Relaxed structures from a DFT study of AlMe2Cl adsorbed on β-Si3N4(0001) with 6.0 Cl and 6.0 NH per nm²

They can include metastable forms and reference structures, such as a clean host or a free molecule. Learned potentials proposed many of the starting structures, and made any amorphous part.

A slab (AlC2Cl10H33N60Si45), relaxed in r2SCAN+rVV10 with the first 60 atoms held:
151
Lattice="13.1581 0 0 -6.5791 11.3953 0 0 0 30" pbc="T T F"
H 10.907 0.976 5
H 6.859 1.361 5
H 1.971 1.461 5
H 4.328 4.775 5
H 0.28 5.159 5
H 8.55 5.26 5
H -2.251 8.573 5
H 6.859 8.957 5
H 1.971 9.058 5
H 4.546 1.866 5.36
H -0.657 2.727 5.36
H 9.268 3.005 5.359
H -2.033 5.664 5.36
H 5.922 6.525 5.36
H 2.689 6.803 5.359
H 4.546 9.463 5.36
H -0.657 10.323 5.36
H -3.89 10.602 5.359
N 8.772 0 6.197
Si 10.487 0.212 6.197
Si 7.731 1.379 6.197
Si 1.52 2.207 6.197
N -0.203 2.392 6.197
N 4.609 2.426 6.197
N 8.752 2.779 6.197
N 2.193 3.798 6.197
Si 3.908 4.011 6.197
Si 1.152 5.177 6.197
Si 8.099 6.006 6.197
N -1.97 6.225 6.197
N 6.376 6.191 6.197
N 2.173 6.577 6.197
N -4.386 7.597 6.197
Si -2.672 7.809 6.197
Si 7.731 8.975 6.197
Si 1.52 9.804 6.197
N -0.203 9.989 6.197
N 4.609 10.023 6.197
N -4.406 10.375 6.197
N 4.386 0 7.649
N 10.985 1.02 7.649
N 1.97 1.372 7.649
N 6.782 1.406 7.649
Si 5.059 1.591 7.649
Si -1.152 2.42 7.649
Si 9.251 3.586 7.649
N -2.193 3.799 7.649
N 4.406 4.818 7.649
N 0.203 5.205 7.649
N 8.549 5.171 7.649
Si -1.52 5.389 7.649
Si 5.427 6.218 7.649
Si 2.672 7.384 7.649
N 4.386 7.597 7.649
N -2.173 8.617 7.649
N 1.97 8.969 7.649
N 6.782 9.003 7.649
Si 5.059 9.188 7.649
Si -1.152 10.017 7.649
Si -3.908 11.183 7.649
N 8.773 0 9.104
Si 10.489 0.205 9.099
Si 7.736 1.383 9.098
Si 1.513 2.209 9.098
N -0.214 2.391 9.098
N 4.616 2.418 9.097
N 8.755 2.79 9.097
N 2.193 3.799 9.107
Si 3.911 4.004 9.1
Si 1.158 5.183 9.096
Si 8.091 6.008 9.099
N -1.96 6.217 9.097
N 6.364 6.186 9.099
N 2.176 6.589 9.1
N -4.386 7.597 9.105
Si -2.669 7.802 9.098
Si 7.735 8.98 9.099
Si 1.513 9.806 9.099
N -0.214 9.985 9.097
N 4.618 10.015 9.098
N -4.405 10.386 9.097
N 1.984 1.383 10.549
N 6.785 1.39 10.549
N 10.97 1.026 10.551
Si 5.069 1.583 10.555
Si -1.16 2.414 10.557
Si 9.247 3.597 10.557
N -2.194 3.799 10.648
N 4.389 4.822 10.553
N 0.208 5.189 10.552
N 8.561 5.183 10.551
Si -1.511 5.386 10.557
Si 5.418 6.211 10.559
Si 2.67 7.399 10.56
N 4.386 7.597 10.648
N -2.186 8.619 10.551
N 1.981 8.981 10.551
N 6.785 8.986 10.551
Si 5.069 9.185 10.559
Si -1.16 10.009 10.556
Si -3.91 11.192 10.556
N -2.194 11.393 10.642
N -0.139 2.397 11.921
N 4.574 2.47 11.919
N 8.719 2.727 11.921
N 6.436 6.19 11.925
N -2.002 6.277 11.924
N 2.145 6.525 11.929
N -0.143 9.995 11.919
N 4.577 10.078 11.923
N -4.434 10.319 11.92
Si 10.463 0.221 11.993
Si 7.733 1.357 11.992
Si 1.539 2.218 11.992
Si 3.896 4.014 11.999
Si 1.173 5.151 11.977
Si 8.114 6.021 11.994
Si -2.694 7.818 11.993
Si 7.734 8.952 11.995
Si 1.535 9.821 11.996
N 8.771 0.003 12.056
N 2.197 3.796 12.069
N -4.386 7.596 12.06
H 4.588 1.946 12.785
H -0.606 2.61 12.793
H 9.171 2.992 12.787
H -2.075 5.73 12.772
H 5.979 6.455 12.789
H 2.601 6.787 12.796
H 4.569 9.548 12.786
H -0.601 10.25 12.785
H -3.974 10.58 12.782
Cl 10.965 1.104 13.796
Cl 2.042 1.337 13.789
Cl 6.723 1.353 13.796
Cl 4.395 4.88 13.797
Cl 8.633 5.148 13.796
Cl 0.115 5.157 13.791
Cl -2.192 8.696 13.796
Cl 2.036 8.949 13.79
Cl 6.723 8.948 13.795
H 2.384 3.253 16.153
H -0.856 7.101 16.25
Cl 2.651 6.73 16.338
H 0.685 2.834 16.404
Al 1.013 5.38 16.49
H -1.552 5.51 16.578
C 1.484 3.513 16.713
C -0.724 6.18 16.823
H 1.693 3.304 17.768
H -0.831 6.445 17.88

A slab (AlC2Cl10H33N60Si45), relaxed in r2SCAN+rVV10 with the first 60 atoms held:
151
Lattice="13.1581 0 0 -6.5791 11.3953 0 0 0 30" pbc="T T F"
H 10.907 0.976 5
H 6.859 1.361 5
H 1.971 1.461 5
H 4.328 4.775 5
H 0.28 5.159 5
H 8.55 5.26 5
H -2.251 8.573 5
H 6.859 8.957 5
H 1.971 9.058 5
H 4.546 1.866 5.36
H -0.657 2.727 5.36
H 9.268 3.005 5.359
H -2.033 5.664 5.36
H 5.922 6.525 5.36
H 2.689 6.803 5.359
H 4.546 9.463 5.36
H -0.657 10.323 5.36
H -3.89 10.602 5.359
N 8.772 0 6.197
Si 10.487 0.212 6.197
Si 7.731 1.379 6.197
Si 1.52 2.207 6.197
N -0.203 2.392 6.197
N 4.609 2.426 6.197
N 8.752 2.779 6.197
N 2.193 3.798 6.197
Si 3.908 4.011 6.197
Si 1.152 5.177 6.197
Si 8.099 6.006 6.197
N -1.97 6.225 6.197
N 6.376 6.191 6.197
N 2.173 6.577 6.197
N -4.386 7.597 6.197
Si -2.672 7.809 6.197
Si 7.731 8.975 6.197
Si 1.52 9.804 6.197
N -0.203 9.989 6.197
N 4.609 10.023 6.197
N -4.406 10.375 6.197
N 4.386 0 7.649
N 10.985 1.02 7.649
N 1.97 1.372 7.649
N 6.782 1.406 7.649
Si 5.059 1.591 7.649
Si -1.152 2.42 7.649
Si 9.251 3.586 7.649
N -2.193 3.799 7.649
N 4.406 4.818 7.649
N 0.203 5.205 7.649
N 8.549 5.171 7.649
Si -1.52 5.389 7.649
Si 5.427 6.218 7.649
Si 2.672 7.384 7.649
N 4.386 7.597 7.649
N -2.173 8.617 7.649
N 1.97 8.969 7.649
N 6.782 9.003 7.649
Si 5.059 9.188 7.649
Si -1.152 10.017 7.649
Si -3.908 11.183 7.649
N 8.772 0 9.104
Si 10.489 0.206 9.1
Si 7.736 1.383 9.099
Si 1.512 2.208 9.1
N -0.215 2.39 9.1
N 4.617 2.418 9.098
N 8.754 2.79 9.097
N 2.193 3.799 9.108
Si 3.91 4.003 9.098
Si 1.157 5.182 9.095
Si 8.092 6.007 9.099
N -1.96 6.217 9.096
N 6.365 6.186 9.097
N 2.176 6.587 9.097
N -4.386 7.597 9.105
Si -2.67 7.802 9.098
Si 7.736 8.981 9.099
Si 1.512 9.807 9.098
N -0.215 9.986 9.098
N 4.618 10.015 9.097
N -4.404 10.388 9.099
N 0.206 5.191 10.549
N 1.981 8.979 10.549
N 4.385 -0.001 10.647
N 10.969 1.024 10.552
N 1.983 1.386 10.554
N 6.785 1.389 10.55
Si 5.069 1.586 10.557
Si -1.162 2.412 10.562
Si 9.246 3.595 10.558
N 10.963 3.798 10.647
N 4.389 4.823 10.55
N 8.56 5.181 10.551
Si -1.514 5.384 10.555
Si 5.42 6.21 10.557
Si 2.673 7.398 10.552
N 4.388 7.596 10.644
N -2.187 8.62 10.551
N 6.786 8.987 10.551
Si 5.07 9.185 10.557
Si -1.16 10.009 10.558
Si -3.91 11.194 10.559
N -0.142 2.403 11.927
N 4.575 2.477 11.922
N 8.72 2.723 11.923
N 6.438 6.192 11.921
N -2.011 6.274 11.918
N 2.151 6.523 11.918
N -0.143 9.985 11.923
N 4.574 10.073 11.92
N -4.437 10.322 11.924
Si 10.463 0.218 11.996
Si 7.733 1.353 11.994
Si 1.535 2.22 12.001
Si 3.892 4.018 11.995
Si 1.171 5.154 11.973
Si 8.116 6.021 11.993
Si -2.695 7.818 11.994
Si 7.734 8.954 11.995
Si 1.536 9.817 11.993
N 2.194 3.799 12.075
N -4.387 7.598 12.06
N 2.19 11.392 12.057
H 4.578 1.95 12.786
H -0.61 2.6 12.805
H 9.185 2.978 12.785
H -2.087 5.724 12.765
H 5.982 6.465 12.783
H 2.619 6.777 12.778
H 4.586 9.55 12.787
H -0.599 10.249 12.787
H -3.981 10.587 12.788
Cl 10.965 1.093 13.79
Cl 2.037 1.35 13.803
Cl 6.72 1.347 13.795
Cl 4.399 4.902 13.789
Cl 8.635 5.147 13.794
Cl 0.111 5.221 13.777
Cl -2.188 8.686 13.799
Cl 2.043 8.937 13.795
Cl 6.722 8.949 13.796
H 2.7 3.626 16.025
Cl -0.771 2.923 16.402
H -1.506 6.356 16.357
Al 0.426 4.681 16.52
H 2.912 5.31 16.523
H 0.034 7.211 16.488
C 2.333 4.401 16.702
C -0.527 6.343 16.843
H 2.562 4.067 17.72
H -0.703 6.488 17.914

A slab (AlC2Cl10H33N60Si45), relaxed in r2SCAN+rVV10 with the first 60 atoms held:
151
Lattice="13.1581 0 0 -6.5791 11.3953 0 0 0 30" pbc="T T F"
H 10.907 0.976 5
H 6.859 1.361 5
H 1.971 1.461 5
H 4.328 4.775 5
H 0.28 5.159 5
H 8.55 5.26 5
H -2.251 8.573 5
H 6.859 8.957 5
H 1.971 9.058 5
H 4.546 1.866 5.36
H -0.657 2.727 5.36
H 9.268 3.005 5.359
H -2.033 5.664 5.36
H 5.922 6.525 5.36
H 2.689 6.803 5.359
H 4.546 9.463 5.36
H -0.657 10.323 5.36
H -3.89 10.602 5.359
N 8.772 0 6.197
Si 10.487 0.212 6.197
Si 7.731 1.379 6.197
Si 1.52 2.207 6.197
N -0.203 2.392 6.197
N 4.609 2.426 6.197
N 8.752 2.779 6.197
N 2.193 3.798 6.197
Si 3.908 4.011 6.197
Si 1.152 5.177 6.197
Si 8.099 6.006 6.197
N -1.97 6.225 6.197
N 6.376 6.191 6.197
N 2.173 6.577 6.197
N -4.386 7.597 6.197
Si -2.672 7.809 6.197
Si 7.731 8.975 6.197
Si 1.52 9.804 6.197
N -0.203 9.989 6.197
N 4.609 10.023 6.197
N -4.406 10.375 6.197
N 4.386 0 7.649
N 10.985 1.02 7.649
N 1.97 1.372 7.649
N 6.782 1.406 7.649
Si 5.059 1.591 7.649
Si -1.152 2.42 7.649
Si 9.251 3.586 7.649
N -2.193 3.799 7.649
N 4.406 4.818 7.649
N 0.203 5.205 7.649
N 8.549 5.171 7.649
Si -1.52 5.389 7.649
Si 5.427 6.218 7.649
Si 2.672 7.384 7.649
N 4.386 7.597 7.649
N -2.173 8.617 7.649
N 1.97 8.969 7.649
N 6.782 9.003 7.649
Si 5.059 9.188 7.649
Si -1.152 10.017 7.649
Si -3.908 11.183 7.649
N 8.772 0 9.104
Si 10.488 0.205 9.098
Si 7.735 1.384 9.099
Si 1.512 2.21 9.095
N -0.214 2.389 9.097
N 4.616 2.417 9.101
N 8.755 2.79 9.097
N 2.193 3.798 9.108
Si 3.91 4.003 9.1
Si 1.157 5.183 9.098
Si 8.091 6.008 9.099
N -1.961 6.218 9.097
N 6.364 6.186 9.098
N 2.177 6.588 9.097
N -4.386 7.597 9.105
Si -2.669 7.803 9.098
Si 7.736 8.981 9.098
Si 1.513 9.806 9.098
N -0.214 9.985 9.097
N 4.618 10.015 9.098
N -4.404 10.388 9.096
N 10.971 1.025 10.549
N 1.981 1.381 10.549
N 6.787 1.39 10.552
Si 5.071 1.587 10.562
Si -1.165 2.414 10.553
Si 9.248 3.597 10.557
N -2.193 3.801 10.643
N 4.387 4.823 10.554
N 0.208 5.189 10.551
N 8.561 5.182 10.551
Si -1.51 5.387 10.557
Si 5.418 6.21 10.559
Si 2.671 7.396 10.557
N 4.387 7.597 10.647
N -2.188 8.621 10.551
N 1.983 8.98 10.55
N 6.787 8.99 10.551
Si 5.07 9.184 10.558
Si -1.157 10.008 10.558
Si -3.906 11.19 10.555
N -2.192 11.394 10.647
N -0.145 2.4 11.918
N 4.57 2.475 11.929
N 8.727 2.723 11.92
N 6.437 6.191 11.923
N -2.002 6.278 11.921
N 2.145 6.523 11.922
N -0.139 9.989 11.923
N 4.582 10.077 11.923
N -4.427 10.315 11.918
Si 10.468 0.22 11.993
Si 7.738 1.355 11.996
Si 1.53 2.236 11.973
Si 3.889 4.019 12.001
Si 1.153 5.16 11.995
Si 8.116 6.019 11.995
Si -2.693 7.817 11.993
Si 7.735 8.951 11.994
Si 1.54 9.819 11.994
N 2.192 3.799 12.076
N -4.386 7.595 12.06
N 2.198 11.394 12.057
H 4.637 1.974 12.807
H -0.6 2.676 12.779
H 9.173 2.996 12.787
H -2.012 5.747 12.783
H 5.979 6.449 12.788
H 2.603 6.787 12.785
H 4.582 9.55 12.787
H -0.592 10.265 12.785
H -3.911 10.522 12.764
Cl 10.975 1.099 13.796
Cl 2 1.281 13.776
Cl 6.731 1.351 13.79
Cl 4.388 4.895 13.801
Cl 8.626 5.144 13.796
Cl 0.135 5.157 13.791
Cl -2.194 8.702 13.794
Cl 2.053 8.944 13.795
Cl 6.729 8.954 13.799
H 1.903 4.281 16.146
H -4.416 10.641 16.299
Cl 4.487 1.883 16.374
Al 2.365 1.794 16.512
H 0.389 3.427 16.472
H -6.016 11.369 16.48
C 1.447 3.485 16.738
C 1.604 0.032 16.812
H 1.498 3.799 17.786
H -4.963 11.18 17.878

A slab (AlC2Cl10H33N60Si45), relaxed in r2SCAN+rVV10 with the first 60 atoms held:
151
Lattice="13.1581 0 0 -6.5791 11.3953 0 0 0 30" pbc="T T F"
H 10.907 0.976 5
H 6.859 1.361 5
H 1.971 1.461 5
H 4.328 4.775 5
H 0.28 5.159 5
H 8.55 5.26 5
H -2.251 8.573 5
H 6.859 8.957 5
H 1.971 9.058 5
H 4.546 1.866 5.36
H -0.657 2.727 5.36
H 9.268 3.005 5.359
H -2.033 5.664 5.36
H 5.922 6.525 5.36
H 2.689 6.803 5.359
H 4.546 9.463 5.36
H -0.657 10.323 5.36
H -3.89 10.602 5.359
N 8.772 0 6.197
Si 10.487 0.212 6.197
Si 7.731 1.379 6.197
Si 1.52 2.207 6.197
N -0.203 2.392 6.197
N 4.609 2.426 6.197
N 8.752 2.779 6.197
N 2.193 3.798 6.197
Si 3.908 4.011 6.197
Si 1.152 5.177 6.197
Si 8.099 6.006 6.197
N -1.97 6.225 6.197
N 6.376 6.191 6.197
N 2.173 6.577 6.197
N -4.386 7.597 6.197
Si -2.672 7.809 6.197
Si 7.731 8.975 6.197
Si 1.52 9.804 6.197
N -0.203 9.989 6.197
N 4.609 10.023 6.197
N -4.406 10.375 6.197
N 4.386 0 7.649
N 10.985 1.02 7.649
N 1.97 1.372 7.649
N 6.782 1.406 7.649
Si 5.059 1.591 7.649
Si -1.152 2.42 7.649
Si 9.251 3.586 7.649
N -2.193 3.799 7.649
N 4.406 4.818 7.649
N 0.203 5.205 7.649
N 8.549 5.171 7.649
Si -1.52 5.389 7.649
Si 5.427 6.218 7.649
Si 2.672 7.384 7.649
N 4.386 7.597 7.649
N -2.173 8.617 7.649
N 1.97 8.969 7.649
N 6.782 9.003 7.649
Si 5.059 9.188 7.649
Si -1.152 10.017 7.649
Si -3.908 11.183 7.649
N 8.772 0 9.106
Si 10.488 0.205 9.098
Si 7.736 1.385 9.098
Si 1.514 2.21 9.099
N -0.213 2.385 9.098
N 4.618 2.421 9.098
N 8.753 2.79 9.098
N 2.194 3.8 9.106
Si 3.91 4.006 9.099
Si 1.156 5.183 9.098
Si 8.093 6.01 9.097
N -1.963 6.216 9.093
N 6.365 6.188 9.097
N 2.175 6.59 9.098
N -4.386 7.598 9.104
Si -2.668 7.802 9.1
Si 7.736 8.98 9.099
Si 1.51 9.807 9.097
N -0.214 9.991 9.097
N 4.616 10.014 9.099
N -4.402 10.387 9.102
N 0.205 5.189 10.549
N 8.563 5.186 10.549
N -2.181 8.621 10.543
N 4.389 0.005 10.649
N 10.966 1.023 10.552
N 1.986 1.388 10.554
N 6.787 1.394 10.553
Si 5.07 1.593 10.558
Si -1.162 2.411 10.555
Si 9.249 3.601 10.555
N 10.965 3.794 10.638
N 4.39 4.827 10.552
Si -1.515 5.383 10.552
Si 5.423 6.214 10.559
Si 2.668 7.397 10.558
N 4.384 7.598 10.65
N 1.966 8.978 10.556
N 6.786 8.982 10.551
Si 5.071 9.184 10.558
Si -1.165 10.009 10.554
Si -3.907 11.197 10.56
N -0.144 2.395 11.921
N 4.576 2.484 11.924
N 8.726 2.732 11.924
N 6.447 6.197 11.921
N -2.013 6.265 11.909
N 2.138 6.529 11.925
N -0.161 9.99 11.939
N 4.571 10.074 11.922
N -4.436 10.33 11.928
Si 10.46 0.218 11.993
Si 7.738 1.368 11.993
Si 1.535 2.232 11.991
Si 3.886 4.024 11.994
Si 1.152 5.16 11.989
Si 8.13 6.037 11.989
Si -2.659 7.836 12.019
Si 7.742 8.953 11.993
Si 1.526 9.824 11.993
N 8.765 0.002 12.062
N 2.191 3.807 12.062
N -4.372 7.61 12.064
H -0.569 10.448 12.746
H 4.574 1.957 12.788
H -0.604 2.648 12.786
H 9.179 3.003 12.788
H -2.015 5.728 12.766
H 5.993 6.461 12.786
H 2.616 6.773 12.783
H 4.586 9.551 12.788
H -4.166 10.739 12.814
C -2.135 8.539 13.668
Cl 10.963 1.096 13.796
Cl 2.043 1.369 13.803
Cl 6.721 1.352 13.793
Cl 4.388 4.907 13.794
Cl 0.142 5.16 13.801
Cl 8.637 5.162 13.798
H -1.068 8.399 13.839
Cl 2.039 8.947 13.8
Cl 6.733 8.971 13.798
H -2.413 9.586 13.797
H -2.721 7.917 14.362
Cl -2.24 11.192 16.115
H -0.465 7.208 16.345
H 0.368 8.77 16.317
Al -2.146 9.109 16.421
Cl -3.983 8.181 16.832
C -0.471 8.222 16.75
H -0.293 8.141 17.826

A slab (AlC2Cl10H33N60Si45), relaxed in r2SCAN+rVV10 with the first 60 atoms held:
151
Lattice="13.1581 0 0 -6.5791 11.3953 0 0 0 30" pbc="T T F"
H 10.907 0.976 5
H 6.859 1.361 5
H 1.971 1.461 5
H 4.328 4.775 5
H 0.28 5.159 5
H 8.55 5.26 5
H -2.251 8.573 5
H 6.859 8.957 5
H 1.971 9.058 5
H 4.546 1.866 5.36
H -0.657 2.727 5.36
H 9.268 3.005 5.359
H -2.033 5.664 5.36
H 5.922 6.525 5.36
H 2.689 6.803 5.359
H 4.546 9.463 5.36
H -0.657 10.323 5.36
H -3.89 10.602 5.359
N 8.772 0 6.197
Si 10.487 0.212 6.197
Si 7.731 1.379 6.197
Si 1.52 2.207 6.197
N -0.203 2.392 6.197
N 4.609 2.426 6.197
N 8.752 2.779 6.197
N 2.193 3.798 6.197
Si 3.908 4.011 6.197
Si 1.152 5.177 6.197
Si 8.099 6.006 6.197
N -1.97 6.225 6.197
N 6.376 6.191 6.197
N 2.173 6.577 6.197
N -4.386 7.597 6.197
Si -2.672 7.809 6.197
Si 7.731 8.975 6.197
Si 1.52 9.804 6.197
N -0.203 9.989 6.197
N 4.609 10.023 6.197
N -4.406 10.375 6.197
N 4.386 0 7.649
N 10.985 1.02 7.649
N 1.97 1.372 7.649
N 6.782 1.406 7.649
Si 5.059 1.591 7.649
Si -1.152 2.42 7.649
Si 9.251 3.586 7.649
N -2.193 3.799 7.649
N 4.406 4.818 7.649
N 0.203 5.205 7.649
N 8.549 5.171 7.649
Si -1.52 5.389 7.649
Si 5.427 6.218 7.649
Si 2.672 7.384 7.649
N 4.386 7.597 7.649
N -2.173 8.617 7.649
N 1.97 8.969 7.649
N 6.782 9.003 7.649
Si 5.059 9.188 7.649
Si -1.152 10.017 7.649
Si -3.908 11.183 7.649
N 8.774 -0.001 9.105
Si 10.491 0.207 9.1
Si 7.737 1.382 9.097
Si 1.512 2.206 9.104
N -0.215 2.394 9.096
N 4.618 2.417 9.099
N 8.753 2.79 9.097
N 2.194 3.799 9.107
Si 3.91 4.003 9.1
Si 1.159 5.181 9.093
Si 8.09 6.008 9.098
N -1.958 6.217 9.097
N 6.363 6.187 9.099
N 2.176 6.588 9.099
N -4.386 7.596 9.107
Si -2.669 7.801 9.097
Si 7.737 8.982 9.098
Si 1.514 9.805 9.098
N -0.212 9.984 9.096
N 4.619 10.015 9.099
N -4.4 10.383 9.096
N 1.981 1.381 10.544
N 6.787 1.383 10.55
N 10.972 1.028 10.552
Si 5.069 1.579 10.554
Si -1.153 2.418 10.561
Si 9.247 3.597 10.556
N 10.961 3.801 10.645
N 4.386 4.822 10.553
N 0.209 5.189 10.55
N 8.559 5.183 10.552
Si -1.511 5.383 10.555
Si 5.416 6.208 10.559
Si 2.67 7.394 10.561
N -2.182 8.615 10.552
N 1.982 8.978 10.551
N 6.789 8.994 10.553
Si 5.071 9.184 10.559
Si -1.157 10.007 10.555
Si -3.911 11.2 10.552
N -2.192 11.388 10.643
N 4.386 7.597 10.65
N -0.136 2.418 11.917
N 4.586 2.468 11.921
N 8.718 2.726 11.922
N 6.436 6.197 11.923
N -2.005 6.271 11.923
N 2.147 6.514 11.929
N -0.139 9.992 11.919
N 4.581 10.076 11.925
N -4.429 10.328 11.927
Si 10.469 0.22 11.992
Si 7.739 1.352 11.988
Si 1.549 2.164 12.046
Si 3.894 4.006 11.998
Si 1.19 5.126 11.962
Si 8.113 6.024 11.992
Si -2.691 7.813 11.99
Si 7.739 8.958 11.994
Si 1.539 9.819 11.994
N 8.776 0 12.058
N 2.203 3.777 12.084
N -4.384 7.599 12.063
H 4.741 2 12.803
H -0.618 2.583 12.791
H 9.177 2.987 12.785
H -2.118 5.712 12.759
H 5.978 6.457 12.788
H 2.622 6.757 12.791
H 4.561 9.543 12.785
H -0.595 10.253 12.784
H -3.889 10.514 12.762
C 1.927 1.346 13.662
H 2.955 0.998 13.782
Cl 10.968 1.097 13.8
Cl 6.735 1.341 13.803
Cl 4.427 4.86 13.795
Cl 8.633 5.149 13.795
Cl 0.087 5.168 13.786
Cl -2.19 8.7 13.794
Cl 2.041 8.941 13.787
Cl 6.727 8.952 13.799
H 1.25 0.517 13.866
H 1.766 2.108 14.432
Cl 2.579 6.558 16.236
Al 0.806 5.424 16.312
H -0.919 7.281 16.301
H -1.731 5.711 16.387
Cl 1.086 3.372 16.716
C -0.867 6.282 16.737
H -0.968 6.388 17.821

A slab (AlC2Cl10H33N60Si45), relaxed in r2SCAN+rVV10 with the first 60 atoms held:
151
Lattice="13.1581 0 0 -6.5791 11.3953 0 0 0 30" pbc="T T F"
H 10.907 0.976 5
H 6.859 1.361 5
H 1.971 1.461 5
H 4.328 4.775 5
H 0.28 5.159 5
H 8.55 5.26 5
H -2.251 8.573 5
H 6.859 8.957 5
H 1.971 9.058 5
H 4.546 1.866 5.36
H -0.657 2.727 5.36
H 9.268 3.005 5.359
H -2.033 5.664 5.36
H 5.922 6.525 5.36
H 2.689 6.803 5.359
H 4.546 9.463 5.36
H -0.657 10.323 5.36
H -3.89 10.602 5.359
N 8.772 0 6.197
Si 10.487 0.212 6.197
Si 7.731 1.379 6.197
Si 1.52 2.207 6.197
N -0.203 2.392 6.197
N 4.609 2.426 6.197
N 8.752 2.779 6.197
N 2.193 3.798 6.197
Si 3.908 4.011 6.197
Si 1.152 5.177 6.197
Si 8.099 6.006 6.197
N -1.97 6.225 6.197
N 6.376 6.191 6.197
N 2.173 6.577 6.197
N -4.386 7.597 6.197
Si -2.672 7.809 6.197
Si 7.731 8.975 6.197
Si 1.52 9.804 6.197
N -0.203 9.989 6.197
N 4.609 10.023 6.197
N -4.406 10.375 6.197
N 4.386 0 7.649
N 10.985 1.02 7.649
N 1.97 1.372 7.649
N 6.782 1.406 7.649
Si 5.059 1.591 7.649
Si -1.152 2.42 7.649
Si 9.251 3.586 7.649
N -2.193 3.799 7.649
N 4.406 4.818 7.649
N 0.203 5.205 7.649
N 8.549 5.171 7.649
Si -1.52 5.389 7.649
Si 5.427 6.218 7.649
Si 2.672 7.384 7.649
N 4.386 7.597 7.649
N -2.173 8.617 7.649
N 1.97 8.969 7.649
N 6.782 9.003 7.649
Si 5.059 9.188 7.649
Si -1.152 10.017 7.649
Si -3.908 11.183 7.649
N 8.773 -0.001 9.106
Si 10.489 0.205 9.098
Si 7.736 1.383 9.099
Si 1.512 2.208 9.1
N -0.215 2.39 9.094
N 4.617 2.417 9.102
N 8.752 2.79 9.097
N 2.194 3.797 9.104
Si 3.909 4.004 9.099
Si 1.158 5.181 9.097
Si 8.091 6.008 9.098
N -1.96 6.218 9.098
N 6.364 6.189 9.099
N 2.177 6.587 9.097
N -4.386 7.597 9.106
Si -2.669 7.802 9.098
Si 7.738 8.982 9.098
Si 1.514 9.804 9.099
N -0.213 9.983 9.098
N 4.619 10.015 9.099
N -4.399 10.384 9.097
N 10.97 1.026 10.549
N 1.977 1.377 10.543
N 0.209 5.185 10.549
N 6.788 1.384 10.554
Si 5.071 1.583 10.56
Si -1.16 2.418 10.552
Si 9.248 3.599 10.555
N 10.961 3.801 10.638
N 4.385 4.826 10.551
N 8.56 5.185 10.552
Si -1.506 5.383 10.555
Si 5.418 6.21 10.558
Si 2.67 7.39 10.559
N 4.388 7.598 10.65
N -2.186 8.619 10.553
N 1.985 8.978 10.552
N 6.792 9.002 10.556
Si 5.072 9.185 10.558
Si -1.156 10.006 10.558
Si -3.908 11.198 10.554
N -2.19 11.389 10.649
N -0.147 2.409 11.909
N 4.585 2.475 11.929
N 8.725 2.725 11.921
N 6.439 6.198 11.922
N -1.997 6.271 11.924
N 2.144 6.511 11.921
N -0.137 9.989 11.924
N 4.585 10.078 11.925
N -4.427 10.338 11.939
Si 10.471 0.221 11.989
Si 7.745 1.353 11.991
Si 1.536 2.184 12.019
Si 3.882 4.013 11.993
Si 1.163 5.134 11.989
Si 8.117 6.026 11.993
Si -2.684 7.808 11.993
Si 7.745 8.96 11.993
Si 1.542 9.816 11.994
N 2.197 3.779 12.064
N -4.381 7.602 12.062
N 2.201 11.393 12.062
H -3.826 10.463 12.746
H 4.801 2.035 12.814
H -0.612 2.679 12.766
H 9.175 2.998 12.786
H -1.989 5.743 12.788
H 5.978 6.448 12.788
H 2.6 6.773 12.786
H 4.557 9.542 12.783
H -0.592 10.255 12.788
C 1.883 1.378 13.668
H 1.229 0.523 13.837
H 2.929 1.095 13.797
Cl 10.976 1.096 13.801
Cl 6.744 1.345 13.803
Cl 4.402 4.877 13.798
Cl 0.151 5.132 13.799
Cl 8.625 5.151 13.796
Cl -2.19 8.697 13.793
Cl 2.055 8.94 13.794
Cl 6.729 8.955 13.8
H 1.638 2.195 14.363
Cl 4.233 0.155 16.115
H -0.107 0.554 16.326
H -5.726 10.462 16.317
Al 2.373 1.096 16.419
C 0.778 0.069 16.742
Cl 2.467 3.15 16.84
H -5.968 11.357 17.818
